Relaxed structures: InAs0.875P0.125/InAs0.3125P0.6875 on InAs0.375P0.625(001)

Each layer is strained to the substrate's lattice, and an alloy is one quasirandom cell.

Bulk InAs0.3125P0.6875, strained in its (001) plane (5 As, 16 In and 11 P atoms), relaxed in r2SCAN+rVV10:
32
Lattice="8.4287 0 0 0 8.4287 0 0 0 11.8635" pbc="T T T"
In 4.261 0 0.692
In 8.381 0.005 0.702
In 4.216 4.214 0.718
In 8.427 4.208 0.728
As 2.113 0.009 2.189
P 6.315 0.009 2.19
P 2.114 4.204 2.183
P 6.315 4.205 2.185
In 6.319 6.325 3.621
In 2.15 2.149 3.706
In 6.281 2.104 3.659
In 2.109 6.278 3.669
P 4.231 2.104 5.19
As 8.414 2.104 5.187
As 4.23 6.325 5.194
As 8.413 6.325 5.19
In 4.217 0.042 6.712
In 4.263 4.173 6.684
In 8.38 4.212 6.722
In 8.427 0.003 6.75
P 2.117 0.007 8.192
P 6.313 0.006 8.194
As 2.117 4.209 8.193
P 6.312 4.208 8.198
In 6.315 6.318 9.643
In 2.107 2.067 9.698
In 6.321 2.111 9.653
In 2.112 6.363 9.689
P 4.229 2.109 11.122
P 8.414 2.109 11.122
P 4.229 6.319 11.121
P 8.414 6.319 11.122

A superlattice of the two layers (30 As, 48 In and 18 P atoms), relaxed in r2SCAN:
96
Lattice="8.4287 0 0 0 8.4287 0 0 0 36.3101" pbc="T T T"
In 4.218 0.04 0.728
In 8.427 0.006 0.767
In 4.266 4.178 0.79
In 8.375 4.209 0.829
As 2.118 0.01 2.297
As 6.312 0.01 2.303
As 2.116 4.204 2.301
P 6.311 4.204 2.324
In 6.324 2.144 3.829
In 2.116 6.321 3.837
In 6.312 6.285 3.805
In 2.104 2.108 3.861
As 4.223 2.111 5.391
As 8.42 2.112 5.405
As 4.223 6.317 5.381
As 8.42 6.318 5.366
In 0.001 4.23 6.945
In 4.214 4.217 6.937
In 4.22 8.427 6.931
In 8.424 8.414 6.939
As 2.113 4.227 8.491
As 6.316 4.227 8.49
As 2.114 8.416 8.491
As 6.316 8.416 8.491
In 2.109 2.112 10.025
In 6.32 2.107 10.018
In 2.151 6.316 10.068
In 6.28 6.322 10.06
As 4.219 2.114 11.573
As 8.424 2.116 11.57
P 4.221 6.313 11.569
As 8.425 6.314 11.566
In 8.39 4.218 13.131
In 4.251 4.258 13.091
In 4.217 8.384 13.061
In 8.428 8.426 13.101
As 2.116 4.225 14.622
P 6.31 4.226 14.604
As 2.118 8.418 14.631
As 6.312 8.42 14.633
In 6.31 2.164 16.108
In 6.326 6.267 16.134
In 2.117 2.112 16.163
In 2.101 6.317 16.189
As 4.232 2.129 17.695
As 8.41 2.128 17.676
As 4.232 6.3 17.702
As 8.41 6.3 17.721
In 4.263 0.001 19.213
In 8.378 0.017 19.222
In 4.217 4.213 19.277
In 8.426 4.196 19.286
As 2.113 0.012 20.711
P 6.315 0.013 20.717
P 2.114 4.2 20.735
P 6.316 4.201 20.739
In 2.151 2.142 22.246
In 6.281 2.098 22.2
In 2.108 6.283 22.202
In 6.32 6.33 22.156
P 4.231 2.101 23.727
As 8.415 2.1 23.722
As 4.23 6.328 23.725
As 8.413 6.329 23.723
In 4.217 0.04 25.245
In 4.263 4.173 25.212
In 8.378 4.213 25.25
In 8.428 0.002 25.283
P 2.117 0.006 26.719
P 6.313 0.005 26.721
As 2.116 4.21 26.718
P 6.311 4.208 26.726
In 2.107 2.067 28.22
In 6.321 2.109 28.177
In 6.315 6.32 28.168
In 2.112 6.363 28.212
P 4.228 2.105 29.643
P 8.414 2.105 29.641
P 4.228 6.323 29.643
P 8.414 6.323 29.644
In 4.259 -0.001 31.082
In 8.382 0.006 31.091
In 4.216 4.215 31.091
In 8.427 4.207 31.1
P 2.113 4.202 32.549
As 2.112 0.011 32.583
P 6.315 0.011 32.58
P 6.316 4.204 32.55
In 6.277 2.117 34.036
In 2.104 6.265 34.041
In 6.324 6.313 33.991
In 2.155 2.163 34.087
P 4.233 2.13 35.568
As 8.413 2.13 35.558
As 4.231 6.301 35.561
As 8.411 6.299 35.568
